Relaxed surfaces of LiYBa4Ir2O12 (R-3m)

Miller indices refer to the conventional cell with roughly a = 5.8 Å, c = 28.4 Å. A slab's termination, or an adsorbate's site, needn't be the most stable one. Unless it was free, the lattice is the bulk crystal's, which may come from another functional.

A (0001) slab (16 Ba, 8 Ir, 4 Li, 48 O and 4 Y atoms), relaxed in r2SCAN with the first 40 atoms held:
80
Lattice="5.8378 0 0 0 10.0905 0 0 0 33.8114" pbc="T T F"
Y 2.919 1.665 12.678
Y 0 6.71 12.678
O 1.366 0.773 13.969
O 4.472 0.773 13.969
Ba 0 3.346 14.012
O 2.919 3.455 13.962
O 1.553 5.818 13.969
O 4.284 5.818 13.969
Ba 2.919 8.391 14.012
O 0 8.5 13.962
Ir 2.919 5.028 15.131
Ir 0 10.073 15.131
O 0 1.56 16.201
O 1.551 4.235 16.194
O 4.287 4.235 16.194
O 2.919 6.605 16.201
O 1.368 9.28 16.194
O 4.47 9.28 16.194
Ba 2.919 1.657 16.356
Ba 0 6.702 16.356
Li 0 3.33 17.455
Li 2.919 8.376 17.455
Ba 2.919 5.004 18.554
Ba 0 10.049 18.554
O 2.919 0.055 18.709
O 1.551 2.426 18.716
O 4.287 2.426 18.716
O 0 5.1 18.709
O 1.368 7.471 18.716
O 4.47 7.471 18.716
Ir 2.919 1.633 19.779
Ir 0 6.678 19.779
O 1.553 0.842 20.942
O 4.284 0.842 20.942
O 2.919 3.206 20.948
Ba 0 3.314 20.898
O 1.366 5.888 20.942
O 4.472 5.888 20.942
O 0 8.251 20.948
Ba 2.919 8.36 20.898
Li 2.919 5.038 8.56
Li 0 10.084 8.56
O 0 1.761 9.118
O 1.399 4.185 9.13
O 4.439 4.185 9.13
O 2.919 6.806 9.118
O 1.52 9.23 9.13
O 4.318 9.23 9.13
Ba 2.919 1.676 9.169
Ba 0 6.721 9.169
Ir 0 3.351 10.161
Ir 2.919 8.397 10.161
O 1.391 2.541 11.331
O 4.446 2.541 11.331
O 1.528 7.587 11.331
O 4.31 7.587 11.331
O 0 4.92 11.355
O 2.919 9.965 11.355
Ba 2.919 5.026 11.5
Ba 0 10.071 11.5
Y 2.919 4.995 22.25
Y 0 10.041 22.25
O 1.379 4.11 23.545
O 4.459 4.11 23.545
O 1.54 9.156 23.545
O 4.298 9.156 23.545
Ba 2.919 1.631 23.621
O 0 1.715 23.554
Ba 0 6.676 23.621
O 2.919 6.76 23.554
Ir 0 3.316 24.746
Ir 2.919 8.361 24.746
O 1.37 2.535 25.717
O 4.468 2.535 25.717
O 0 4.895 25.721
O 1.549 7.581 25.717
O 4.289 7.581 25.717
O 2.919 9.94 25.721
Ba 2.919 4.998 25.834
Ba 0 10.043 25.834
